Computed properties of Ba8Cu3Au3Zn2 (P1)

Ba8Cu3Au3Zn2 was derived from Ba4Au3Zn (Pmm2; itself a constructed crystal) by replacing 50% of the Au by Cu in an ordered pattern, then rearranging the Cu and Au atoms into a pattern of space group P1.

Method
We optimised the atoms and lattice with plane-wave r2SCAN in our DFT code. We then ran the hybrid HSE06 (our DFT code) on the result. For comparison we relaxed it with PBEsol (our DFT code).

Computing times, on virtual CPUs of a shared AMD EPYC server
Method | k-points | One run
r2SCAN (our DFT code) | 5×5×5 | 3.6 min on 6 CPUs
r2SCAN (GPAW) | 5×5×5 | not given
PBEsol (our DFT code) | 5×5×5 | 2.6 min on 4 CPUs
r2SCAN+SOC (our DFT code) | 5×5×5 | 3.1 min on 16 CPUs
HSE06 (our DFT code) | 5×5×5 | 3.1 min on 16 CPUs
One run is the wall time to compute the 16-atom cell from scratch, at fixed geometry with those k-points, plus any analysis of its bands, orbitals and charges, which differs between methods.

HSE06 tends to make a metal's bands too wide and its moments too large, so a GGA is often nearer to measurement. The density of states is a broadened average over interpolated bands, and can be 20% or more from the value at the Fermi level itself.

Structure
The crystal is triclinic (P1). Its primitive cell in fractional coordinates:
a, b, c = 6.593, 6.594, 13.359 Å; α, β, γ = 103.85°, 104.31°, 90.87°
Zn 0.0275 0.5636 0.0871
Zn 0.5434 0.039 0.0871
Ba 0.9942 0.0159 0.9993
Ba 0.4885 0.5012 0.0011
Ba 0.383 0.9013 0.2842
Ba 0.8883 0.3952 0.2838
Ba 0.9937 0.0006 0.5082
Ba 0.5058 0.513 0.5054
Ba 0.3713 0.8895 0.7744
Ba 0.8809 0.4072 0.7743
Cu 0.3454 0.3411 0.6876
Cu 0.5292 0.0628 0.5921
Cu 0.8334 0.8476 0.1842
Au 0.8306 0.8828 0.7108
Au 0.0458 0.5236 0.5695
Au 0.3462 0.36 0.2024

Properties
Property | r2SCAN | HSE06 | PBEsol
Formation energy (eV/atom) | −0.330 | n/a | −0.285
Volume per atom (Å³) | 34.04 | n/a | 32.00
Density of states within 0.4 eV of E_F (states/eV per atom) | 0.75 | 0.63 | 0.76

It has no band gap in r2SCAN. It has none in HSE06 either.

Stability
At 0 K, the machine-learned potential PET-OMat-S finds no imaginary vibration in a supercell of 64 atoms. In r2SCAN another ordering, of space group Fmm2, lies 2 meV/atom lower.